Relaxed structures from a DFT study of Ti(CH3NCH2)(N(CH3)2)Cl2 adsorbed on Si-terminated C54-TiSi2(111)

They can include metastable forms and reference structures, such as a clean host or a free molecule. Learned potentials proposed many of the starting structures, and made any amorphous part.

A slab (C4Cl2H11N2Si48Ti25), relaxed in rev-vdW-DF2 with the first 30 atoms held:
92
Lattice="11.8869 0 0 -3.2621 11.4608 0 0 0 25" pbc="T T F"
Si 0.07 2.651 6
Si 6.014 2.651 6
Si 2.945 6.471 6
Si 8.889 6.471 6
Si -0.123 10.292 6
Si 5.82 10.292 6
Si 3.042 1.896 6.934
Si 8.986 1.896 6.934
Si -0.026 5.716 6.934
Si 5.917 5.716 6.934
Si 2.849 9.536 6.934
Si 8.792 9.536 6.934
Ti 5.072 0.384 7.256
Ti 11.016 0.384 7.256
Ti 2.004 4.204 7.256
Ti 7.947 4.204 7.256
Ti -1.065 8.024 7.256
Ti 4.879 8.024 7.256
Ti -0.968 3.448 8.19
Ti 4.975 3.448 8.19
Ti 1.907 7.269 8.19
Ti 7.85 7.269 8.19
Ti -1.162 11.089 8.19
Ti 4.782 11.089 8.19
Si 1.062 1.936 8.512
Si 7.005 1.936 8.512
Si 3.937 5.757 8.512
Si 9.88 5.757 8.512
Si 0.868 9.577 8.512
Si 6.812 9.577 8.512
Si 0.915 5.046 9.447
Si 6.862 5.038 9.447
Si -2.142 8.854 9.443
Si 3.966 1.216 9.457
Si 9.938 1.209 9.461
Si 3.793 8.86 9.464
Si 8.882 3.449 9.704
Si 2.887 3.482 9.723
Si -0.149 7.276 9.717
Si 5.798 7.277 9.728
Si 8.665 11.085 9.709
Si 2.707 11.118 9.768
Si -0.046 2.707 10.518
Si 5.892 2.704 10.54
Si 2.832 6.506 10.55
Si 8.772 6.518 10.538
Si -0.227 10.372 10.578
Si 5.71 10.357 10.556
Ti 1.966 1.176 11.125
Ti -1.065 4.988 11.127
Ti 7.742 8.82 11.091
Ti 7.928 1.202 11.172
Ti 4.898 5.005 11.159
Ti 1.787 8.822 11.171
Ti 7.853 4.298 11.811
Ti 10.889 0.423 11.889
Ti -1.217 8.037 11.863
Ti 4.783 8.082 11.898
Ti 1.885 4.232 11.999
Ti 5.019 0.459 12.1
Si 3.938 2.741 12.157
Si 0.759 6.54 12.248
Si -2.288 10.348 12.191
Si 3.699 10.354 12.169
Si 9.74 2.736 12.264
Si 6.716 6.568 12.255
Si 0.166 2.563 12.857
Si 9.047 6.404 12.908
Si 3.082 6.479 12.905
Si -0.005 9.978 12.95
Si 6.029 10.188 12.922
Si 6.266 2.819 13.008
N 4.808 0.109 14.403
H 2.676 0.283 14.579
C 0.214 10.973 14.584
Cl 2.585 3.453 14.733
Ti 4.5 2.013 14.79
H 2.527 9.732 14.803
N 6.266 3.083 14.897
H 5.201 4.924 14.859
H 3.559 11.17 14.947
H 7.713 1.533 15.072
C 2.551 10.785 15.137
H 6.943 5.069 15.231
C 6.039 4.457 15.394
H 8.295 3.156 15.503
H 0.132 10.403 15.527
C 7.433 2.472 15.569
H 2.34 10.823 16.22
H 5.805 4.42 16.47
H 7.193 2.272 16.625
Cl 4.372 1.744 17.055

A slab (C4Cl2H11N2Si48Ti25), relaxed in rev-vdW-DF2 with the first 30 atoms held:
92
Lattice="11.8869 0 0 -3.2621 11.4608 0 0 0 25" pbc="T T F"
Si 0.07 2.651 6
Si 6.014 2.651 6
Si 2.945 6.471 6
Si 8.889 6.471 6
Si -0.123 10.292 6
Si 5.82 10.292 6
Si 3.042 1.896 6.934
Si 8.986 1.896 6.934
Si -0.026 5.716 6.934
Si 5.917 5.716 6.934
Si 2.849 9.536 6.934
Si 8.792 9.536 6.934
Ti 5.072 0.384 7.256
Ti 11.016 0.384 7.256
Ti 2.004 4.204 7.256
Ti 7.947 4.204 7.256
Ti -1.065 8.024 7.256
Ti 4.879 8.024 7.256
Ti -0.968 3.448 8.19
Ti 4.975 3.448 8.19
Ti 1.907 7.269 8.19
Ti 7.85 7.269 8.19
Ti -1.162 11.089 8.19
Ti 4.782 11.089 8.19
Si 1.062 1.936 8.512
Si 7.005 1.936 8.512
Si 3.937 5.757 8.512
Si 9.88 5.757 8.512
Si 0.868 9.577 8.512
Si 6.812 9.577 8.512
Si 0.912 5.032 9.435
Si 4.011 1.205 9.462
Si 9.94 1.209 9.48
Si 6.867 5.038 9.454
Si -2.136 8.845 9.462
Si 3.794 8.851 9.46
Si 2.917 3.439 9.709
Si 8.861 3.452 9.731
Si -0.138 7.284 9.723
Si 5.791 7.274 9.741
Si 2.742 11.103 9.75
Si 8.671 11.074 9.719
Si -0.056 2.705 10.548
Si 5.901 2.704 10.54
Si 8.77 6.512 10.535
Si -0.219 10.339 10.547
Si 5.686 10.344 10.549
Si 2.804 6.519 10.567
Ti 1.99 1.167 11.12
Ti -1.071 5.005 11.124
Ti 4.871 5.008 11.144
Ti 1.807 8.817 11.138
Ti 7.743 8.813 11.128
Ti 7.959 1.216 11.187
Ti 4.941 0.453 11.91
Ti 10.914 0.454 11.872
Ti 1.857 4.247 11.854
Ti 7.81 4.263 11.872
Ti 4.696 8.047 11.909
Ti -1.173 8.069 11.896
Si -2.307 10.364 12.226
Si 3.791 2.737 12.289
Si 0.827 6.548 12.252
Si 6.692 6.566 12.27
Si 3.632 10.382 12.279
Si 9.818 2.766 12.582
Si 6.138 2.618 12.9
Si 9.04 6.413 12.886
Si 0.02 10.247 12.916
Si 5.97 10.255 12.905
Si 0.408 2.466 12.954
Si 3.166 6.211 13.06
C 10.346 3.156 14.479
Ti 1.544 4.364 14.606
N -0.106 2.776 14.713
H 10.184 4.216 14.708
H 4.838 4.619 14.784
N 3.169 5.947 14.903
H 9.695 2.547 15.127
H 1.943 7.666 15.218
H 5.24 6.291 15.276
H 11.126 0.855 15.354
C 4.498 5.479 15.374
Cl 0.043 5.822 15.493
H 0.97 1.191 15.641
C -0.033 1.631 15.649
C 2.838 7.195 15.639
H 3.682 7.904 15.569
Cl 2.856 2.885 15.693
H 4.43 5.175 16.429
H -0.265 1.971 16.671
H 2.648 6.962 16.698

A slab (C4Cl2H11N2Si48Ti25), relaxed in rev-vdW-DF2 with the first 30 atoms held:
92
Lattice="11.8869 0 0 -3.2621 11.4608 0 0 0 25" pbc="T T F"
Si 0.07 2.651 6
Si 6.014 2.651 6
Si 2.945 6.471 6
Si 8.889 6.471 6
Si -0.123 10.292 6
Si 5.82 10.292 6
Si 3.042 1.896 6.934
Si 8.986 1.896 6.934
Si -0.026 5.716 6.934
Si 5.917 5.716 6.934
Si 2.849 9.536 6.934
Si 8.792 9.536 6.934
Ti 5.072 0.384 7.256
Ti 11.016 0.384 7.256
Ti 2.004 4.204 7.256
Ti 7.947 4.204 7.256
Ti -1.065 8.024 7.256
Ti 4.879 8.024 7.256
Ti -0.968 3.448 8.19
Ti 4.975 3.448 8.19
Ti 1.907 7.269 8.19
Ti 7.85 7.269 8.19
Ti -1.162 11.089 8.19
Ti 4.782 11.089 8.19
Si 1.062 1.936 8.512
Si 7.005 1.936 8.512
Si 3.937 5.757 8.512
Si 9.88 5.757 8.512
Si 0.868 9.577 8.512
Si 6.812 9.577 8.512
Si 3.982 1.214 9.432
Si 0.92 5.03 9.439
Si 9.939 1.194 9.475
Si 6.884 5.034 9.463
Si -2.148 8.835 9.456
Si 3.809 8.853 9.479
Si 8.867 3.446 9.736
Si 2.915 3.454 9.685
Si -0.14 7.289 9.726
Si 2.714 11.095 9.738
Si 8.688 11.092 9.723
Si 5.789 7.281 9.762
Si -0.082 2.695 10.546
Si 5.869 2.681 10.535
Si 5.727 10.342 10.466
Si 2.806 6.517 10.575
Si 8.797 6.531 10.566
Si -0.234 10.384 10.61
Ti 1.97 1.207 11.069
Ti 4.873 5.007 11.132
Ti 1.805 8.832 11.075
Ti 7.899 1.157 11.177
Ti -1.047 5.018 11.154
Ti 7.765 8.837 11.175
Ti 1.818 4.194 11.817
Ti 10.951 0.426 11.894
Ti 4.898 0.48 11.872
Ti 7.845 4.251 11.901
Ti -1.143 8.03 11.921
Ti 4.687 7.977 12.073
Si 9.784 2.719 12.244
Si 3.809 2.76 12.213
Si 6.754 6.541 12.208
Si 0.993 6.577 12.302
Si -2.123 10.395 12.257
Si 3.423 10.263 12.596
Si 5.825 10.401 12.764
Si 0.241 2.562 12.918
Si 6.163 2.648 12.886
Si 9.07 6.405 12.943
Si 0.321 9.89 12.943
Si 3.213 5.932 13.088
H 4.704 0.581 14.043
C 1.348 10.926 14.226
Ti 2.591 8.114 14.303
N 2.698 10.329 14.351
Cl 4.924 8.221 14.67
H 0.97 5.414 14.941
N 3.058 5.845 14.899
H 5.179 5.725 15.121
H 0.797 10.868 15.183
H 6.705 0.636 15.267
H 2.031 4.046 15.386
C 3.433 11.005 15.44
C 1.893 5.14 15.466
H 4.468 10.648 15.487
C 4.263 5.427 15.643
H 4.266 4.326 15.737
Cl 1.036 8.182 15.967
H 2.936 10.799 16.402
H 1.78 5.415 16.526
H 4.267 5.867 16.654

A slab (C4Cl2H11N2Si48Ti25), relaxed in rev-vdW-DF2 with the first 30 atoms held:
92
Lattice="11.8869 0 0 -3.2621 11.4608 0 0 0 25" pbc="T T F"
Si 0.07 2.651 6
Si 6.014 2.651 6
Si 2.945 6.471 6
Si 8.889 6.471 6
Si -0.123 10.292 6
Si 5.82 10.292 6
Si 3.042 1.896 6.934
Si 8.986 1.896 6.934
Si -0.026 5.716 6.934
Si 5.917 5.716 6.934
Si 2.849 9.536 6.934
Si 8.792 9.536 6.934
Ti 5.072 0.384 7.256
Ti 11.016 0.384 7.256
Ti 2.004 4.204 7.256
Ti 7.947 4.204 7.256
Ti -1.065 8.024 7.256
Ti 4.879 8.024 7.256
Ti -0.968 3.448 8.19
Ti 4.975 3.448 8.19
Ti 1.907 7.269 8.19
Ti 7.85 7.269 8.19
Ti -1.162 11.089 8.19
Ti 4.782 11.089 8.19
Si 1.062 1.936 8.512
Si 7.005 1.936 8.512
Si 3.937 5.757 8.512
Si 9.88 5.757 8.512
Si 0.868 9.577 8.512
Si 6.812 9.577 8.512
Si -2.159 8.862 9.427
Si 3.995 1.217 9.463
Si 9.915 1.207 9.463
Si 0.916 5.034 9.486
Si 6.86 5.021 9.453
Si 3.801 8.843 9.468
Si 8.866 3.451 9.744
Si 5.811 7.28 9.726
Si 2.728 11.091 9.739
Si 8.665 11.092 9.71
Si 2.914 3.479 9.76
Si -0.175 7.271 9.759
Si -0.084 2.655 10.445
Si 5.905 2.712 10.541
Si 2.86 6.513 10.491
Si -0.266 10.315 10.52
Si 5.681 10.352 10.539
Si 8.761 6.553 10.579
Ti 1.981 1.177 11.134
Ti -1.106 4.944 11.13
Ti 7.729 8.845 11.068
Ti 7.948 1.217 11.182
Ti 4.893 5.026 11.173
Ti 1.782 8.808 11.164
Ti 10.834 0.436 11.852
Ti 4.963 0.46 11.895
Ti 7.809 4.252 11.867
Ti -1.246 8.116 11.913
Ti 4.802 8.085 11.89
Ti 1.88 4.291 12.043
Si 3.83 2.737 12.19
Si -2.369 10.393 12.248
Si 6.886 6.609 12.279
Si 3.623 10.373 12.252
Si 0.532 6.482 12.537
Si 0.194 2.486 12.727
Si 9.663 2.667 12.779
Si 2.937 6.633 12.811
Si 6.142 2.626 12.905
Si 5.972 10.226 12.897
Si -0.028 10.355 12.858
Si 9.298 6.127 12.981
H -0.809 8.135 14.104
C -0.403 7.08 14.186
Ti -0.466 4.307 14.497
Cl 1.913 4.163 14.636
N -1.52 6.175 14.556
N 9.797 2.818 14.671
H 8.207 4.229 14.835
H 11.111 1.154 14.929
H 0.333 7.172 15.009
H 9.397 0.827 15.307
C 10.201 1.579 15.377
H 7.801 2.584 15.367
C 8.601 3.346 15.361
H 9.245 7.689 15.527
C 9.655 6.688 15.752
H 8.826 6.02 16.019
H 10.403 1.809 16.434
H 8.856 3.608 16.399
H -1.543 6.75 16.604
Cl -0.393 4.276 16.798
